Relaxed structures: amorphous In59Zn22Si19 oxide

A learned potential made each cell by melting and quenching, and DFT then relaxed it at 0 K.

A cell of the glass, with its volume free (In24O61Si8Zn9), relaxed in r2SCAN+rVV10:
102
Lattice="10.9177 0 0 0 10.9177 0 0 0 10.9177" pbc="T T T"
O 6.072 1.431 0.014
In 10.477 8.749 0.118
O 4.306 9.345 0.305
O 7.633 4.939 0.402
O 5.957 7.186 0.535
In 2.135 0.773 0.659
Zn 4.583 5.85 0.676
Si 5.775 8.802 0.722
O 3.495 2.337 0.786
O 0.616 2.254 0.852
O 1.443 9.557 0.857
O 9.205 7.407 1.045
O 0.177 4.836 1.419
O 2.93 6.67 1.378
In 9.784 1.064 1.533
Si 6.552 1.518 1.573
O 7.71 0.372 1.692
Si 6.922 4.435 1.76
O 5.304 4.475 1.836
O 7.312 2.889 1.991
Si 0.476 3.351 2.051
O 6.128 9.267 2.269
In 9.902 6.2 2.543
O 5.317 1.325 2.582
O 9.972 10.089 2.554
O 10.001 2.823 2.74
O 1.668 0.622 2.845
In 3.874 2.992 2.78
Si 2.418 7.058 2.875
O 0.786 7.348 2.911
O 7.666 5.211 3.045
In 1.094 9.592 3.035
O 1.697 3.441 3.167
In 7.989 9.705 3.155
O 3.011 8.508 3.34
O 5.711 6.995 3.579
O 8.447 7.518 3.723
Zn 4.859 8.83 3.808
O 2.784 5.92 4.009
Si 7.191 6.495 4.03
O 7.914 1.448 4.359
O 10.21 5.137 4.362
O 4.977 3.785 4.524
In 5.882 1.427 4.566
In 9.032 3.295 4.598
In 1.561 1.628 4.713
O 3.659 1.677 4.687
Zn 9.798 8.195 5.049
O 5.409 10.22 5.022
In 1.198 5.059 5.111
In 4.697 5.806 5.082
O 0.529 9.299 5.086
O 8.518 9.751 5.199
O 10.537 1.972 5.331
Zn 9.355 0.517 5.4
O 6.945 6.044 5.547
O 1.895 3.393 6.167
O 4.348 7.573 6.157
O 7.835 3.485 6.288
O 1.851 0.283 6.413
In 4.025 2.89 6.388
Si 0.817 9.97 6.562
Si 5.435 10.438 6.648
O 5.811 1.145 6.712
O 9.446 7.464 6.722
O 1.486 6.136 6.935
Zn 2.645 7.803 6.878
O 4.616 4.846 7.049
O 10.342 10.567 7.176
O 6.534 9.406 7.309
In 6.831 4.953 7.373
Zn 7.553 1.993 7.478
In 8.582 9.262 7.488
O 1.256 8.822 7.614
O 4.173 10.053 7.595
Zn 0.767 3.383 7.75
In 5.275 7.951 8.083
Zn 2.885 0.474 8.176
In 10.771 7.013 8.212
O 8.246 0.401 8.303
O 3.707 2.253 8.33
O 10.024 2.747 8.301
In 3.112 5.318 8.509
O 6.799 6.651 8.555
O 6.812 3.345 8.818
O 3.476 7.383 8.922
In 10.44 0.875 9.04
O 1.451 4.4 9.207
O 9.288 8.33 9.266
O 1.554 0.511 9.547
O 9.584 5.57 9.454
In 8.694 3.718 9.775
In 4.797 2.835 10.011
O 4.414 4.826 10.015
O 0.866 7.255 10.14
In 7.713 0.186 10.268
In 7.908 6.931 10.332
Zn 0.425 5.324 10.504
O 6.903 9.253 10.536
O 8.879 1.971 10.734
In 2.685 8.187 10.721
O 9.84 10.648 10.702

A cell of the glass, with its volume free (In24O59Si7Zn9), relaxed in r2SCAN+rVV10:
99
Lattice="10.7513 0 0 0 10.7513 0 0 0 10.7513" pbc="T T T"
Zn 1.633 3.119 0.13
Si 10.008 4.81 0.237
O 10.142 8.873 0.18
O 2.572 7.159 0.323
In 7.92 1.782 0.444
O 5.734 6.044 0.439
In 6.608 9.539 0.43
O 3.766 1.684 0.519
O 9.19 6.278 0.49
In 4.702 3.911 0.621
O 9.039 3.715 0.989
O 0.705 4.865 0.962
Zn 2.634 8.977 1.013
O 4.714 9.231 1.125
O 6.557 0.641 1.673
O 9.356 1.017 1.69
In 4.096 6.827 1.671
O 1.027 10.517 1.798
In 7.264 6.287 1.921
O 7.792 8.464 1.898
O 1.208 2.53 2.039
In 4.451 0.461 2.12
O 3.58 4.803 2.073
In 9.667 9.723 2.087
O 6.505 4.28 2.241
Si 1.344 1.072 2.784
In 9.782 2.763 2.785
In 1.672 4.722 2.885
O 2.925 8.432 2.935
O 5.524 6.947 3.208
O 2.818 0.937 3.406
O 5.233 2.325 3.465
O 10.26 8.217 3.475
Si 6.419 3.426 3.58
In 6.904 0.536 3.851
O 7.849 2.556 3.857
O 10.495 4.356 3.902
O 8.131 6.282 3.882
Zn 8.193 8.285 3.87
O 5.1 10.395 3.904
O 0.221 1.232 3.978
Zn 1.352 8.316 4.032
O 8.64 10.231 3.961
Zn 10.094 6.343 4.326
O 1.55 6.377 4.291
In 4.534 8.551 4.288
Zn 3.607 2.403 4.596
O 2.477 3.956 4.72
O 6.303 4.163 5.048
In 6.337 6.213 5.113
O 6.728 8.432 5.197
In 10.01 10.722 5.375
Zn 2.917 5.734 5.615
O 4.363 7.024 5.75
O 0.953 9.586 5.737
O 6.791 0.872 5.928
In 0.6 4.261 5.897
In 7.725 2.736 6.172
O 10.377 6.4 6.295
O 3.692 1.917 6.44
O 3.702 9.985 6.588
O 9.27 1.252 6.81
O 9.331 3.941 6.768
Si 7.243 8.426 6.751
O 8.736 9.112 6.834
In 2.02 0.483 6.923
O 1.031 2.399 6.93
O 7.281 6.801 7.09
In 5.215 0.677 7.223
O 2.182 4.96 7.326
In 0.234 8.184 7.31
In 4.025 8.251 7.572
O 6.178 2.871 7.684
O 6.163 9.146 7.709
Zn 2.898 3.202 7.803
Zn 9.144 5.681 7.75
O 2.064 7.769 8.123
O 0.098 10.231 8.294
In 8.676 10.672 8.276
In 10.282 2.715 8.355
O 4.48 6.587 8.64
O 2.724 1.453 8.779
O 7.534 4.849 8.915
O 9.86 7.245 8.859
Si 7.006 3.323 8.987
O 8.313 2.324 9.101
In 6.383 6.516 9.214
O 5.044 0.277 9.312
In 2.494 6.044 9.275
O 10.304 4.597 9.404
Si 3.616 0.728 9.916
O 3.072 4.078 9.908
O 7.652 7.984 9.999
O 0.286 1.916 10.12
O 8.019 10.664 10.153
Si 9.248 7.662 10.281
O 2.615 10.22 10.297
In 0.569 10.654 10.292
O 6.264 2.999 10.403

A cell of the glass, with its volume free (In24O61Si8Zn9), relaxed in r2SCAN+rVV10:
102
Lattice="10.9553 0 0 0 10.9553 0 0 0 10.9553" pbc="T T T"
O 0.917 9.814 0.105
O 2.095 1.501 0.232
Zn 7.763 3.896 0.243
O 4.965 1.51 0.325
O 2.961 4.107 0.427
Si 1.688 3.079 0.502
O 1.021 6.401 0.809
In 6.953 1.198 1.081
Si 7.529 8.656 1.22
O 3.736 9.806 1.206
O 9.256 4.657 1.265
O 8.079 10.246 1.416
In 4.82 4.599 1.529
O 6.754 3.069 1.893
O 8.624 7.752 1.91
O 1.018 3.171 2.001
O 6.063 8.622 1.989
In 1.627 10.081 2.042
Zn 4.162 1.518 2.131
O 3.78 6.3 2.24
O 8.898 1.428 2.334
Si 4.852 9.657 2.397
O 5.591 0.16 2.717
In 9.945 3.208 2.669
Si 9.009 10.814 2.737
O 6.483 5.624 2.845
In 1.751 6.363 2.76
O 10.515 10.281 2.841
O 2.573 0.711 2.969
O 4.193 3.209 3.024
In 8.699 6.038 2.961
O 1.405 8.369 3.164
O 10.796 5.73 3.386
Zn 5.203 7.026 3.4
O 4.154 8.977 3.66
In 2.153 2.563 3.765
In 6.55 3.778 3.843
O 8.695 4.209 4.1
O 8.147 10.462 4.073
O 2.173 4.836 4.37
Zn 6.461 0.486 4.547
O 0.119 2.687 4.523
In 0.018 8.998 4.553
O 9.214 7.725 4.656
O 6.05 7.687 5.071
O 6.574 2.254 5.167
In 0.013 4.789 5.177
Zn 7.544 8.98 5.293
O 4.8 4.98 5.367
Si 3.265 4.496 5.581
O 3.134 2.858 5.684
In 4.276 9.13 5.717
O 10.761 10.751 5.753
O 1.605 8.509 6.004
O 6.126 10.229 6.064
O 3.199 10.867 6.117
Si 9.278 7.12 6.198
In 10.313 1.739 6.301
O 8.228 5.891 6.336
O 10.763 6.535 6.476
In 5.983 6.277 6.592
Zn 6.181 2.82 6.881
O 2.473 5.094 6.874
O 10.497 3.846 6.983
O 8.814 8.452 6.994
O 4.026 7.585 7.15
In 1.396 10.295 7.051
In 3.39 1.538 7.378
In 1.798 7.006 7.423
O 0.97 1.66 7.666
O 8.633 2.087 7.748
In 8.606 4.329 7.763
O 6.462 4.48 7.752
Zn 6.227 10.863 7.89
O 5.385 1.643 8.115
In 1.334 3.753 8.308
O 6.643 7.279 8.356
O 0.08 9.802 8.644
O 2.575 0.026 8.816
O 3.239 3.062 8.784
O 7.981 10.701 8.76
O 1.054 5.688 9.02
In 4.806 8.138 9.05
In 8.434 8.606 9.011
Si 8.526 1.228 9.194
O 5.22 10.041 9.326
O 1.991 8.07 9.35
Zn 6.403 5.719 9.518
O 8.594 5.132 9.645
In 0.766 0.739 9.707
Zn 4.956 2.907 9.714
Si 0.576 8.776 9.837
O 10.212 7.79 9.968
O 9.829 1.149 10.098
O 4.493 6.469 10.096
O 7.488 2.05 10.169
In 3.786 0.063 10.432
O 0.551 3.486 10.356
In 2.577 6.092 10.504
In 10.404 5.624 10.628
O 7.236 8.37 10.643
O 5.89 4.317 10.69

A cell of the glass, with its volume free (In24O59Si7Zn9), relaxed in r2SCAN+rVV10:
99
Lattice="10.8732 0 0 0 10.8732 0 0 0 10.8732" pbc="T T T"
O 8.769 9.12 0.025
In 6.861 2.934 0.057
O 6.886 6.961 0.071
O 10.681 1.421 0.281
O 8.361 4.591 0.44
O 3.238 7.68 0.543
In 4.602 0.477 0.568
O 0.077 6.724 0.762
O 7.743 1.29 1.176
In 5.466 7.959 1.225
Zn 2.546 3.064 1.294
O 0.197 9.489 1.383
In 2.229 9.165 1.631
O 4.294 2.135 1.818
O 2.332 5.005 1.751
Zn 0.419 0.53 1.909
O 6.211 3.896 1.875
O 10.503 4.241 1.894
Si 10.364 5.867 1.989
In 9.029 8.631 2.101
O 7.052 9.192 2.172
O 8.916 6.432 2.441
O 4.16 10.083 2.466
O 1.495 2.037 2.599
Si 5.218 3.03 2.842
Zn 7.754 4.802 2.797
O 5.331 7.216 3.068
O 9.99 0.861 3.348
In 7.933 1.238 3.259
Si 1.949 5.378 3.281
O 0.498 6.256 3.28
O 1.878 10.105 3.606
In 10.724 2.892 3.709
O 6.116 2.087 3.81
O 4.141 3.83 3.771
O 8.72 3.267 3.986
In 6.158 8.947 3.976
O 9.696 8.915 4.017
Si 3.46 10.35 3.97
Zn 2.697 2.369 4.156
O 2.835 6.299 4.249
O 1.509 4.127 4.307
O 6.709 4.99 4.402
In 4.892 5.835 4.516
O 3.788 0.888 4.697
O 7.156 10.667 4.696
O 4.174 9.205 4.887
In 10.854 10.561 4.882
In 10.561 7.33 5.064
Zn 5.694 1.127 5.48
O 0.99 1.646 5.451
O 8.77 6.517 5.672
O 6.285 7.81 5.738
In 7.751 4.122 5.891
O 0.66 8.942 5.958
In 2.299 5.081 6.189
O 9.541 0.403 6.421
O 4.209 5.669 6.503
O 0.61 6.108 6.516
Si 7.531 7.067 6.544
In 7.821 10.229 6.687
O 7.062 2.208 6.813
In 4.639 8.858 6.903
Si 1.487 1.787 7.016
O 5.678 10.678 7.009
O 2.461 3.144 7.086
O 9.456 4.043 7.054
O 6.908 5.719 7.195
O 8.101 8.299 7.494
O 2.153 0.431 7.633
In 9.186 2.078 7.626
In 1.09 9.138 7.894
O 3.033 8.608 8.106
O 0.356 2.104 8.174
In 10.313 5.671 8.177
Zn 6.176 1.147 8.373
In 5.116 5.747 8.388
O 5.486 7.819 8.588
O 7.696 10.701 8.834
Zn 2.379 3.675 9.028
O 0.626 7.389 9.107
O 3.281 5.352 9.287
O 8.709 6.318 9.304
O 10.845 10.173 9.326
In 7.205 8.666 9.51
O 8.633 2.386 9.641
In 1.389 0.786 9.746
O 0.577 4.592 9.666
O 6.42 4.7 9.695
Zn 3.818 8.835 9.794
O 5.471 1.714 10.007
Si 7.626 5.656 10.292
O 2.495 2.402 10.397
Zn 10.553 8.472 10.424
In 8.941 0.352 10.486
In 1.86 6.213 10.541
O 5.45 9.526 10.69
In 10.145 3.424 10.787
O 2.77 10.426 10.847
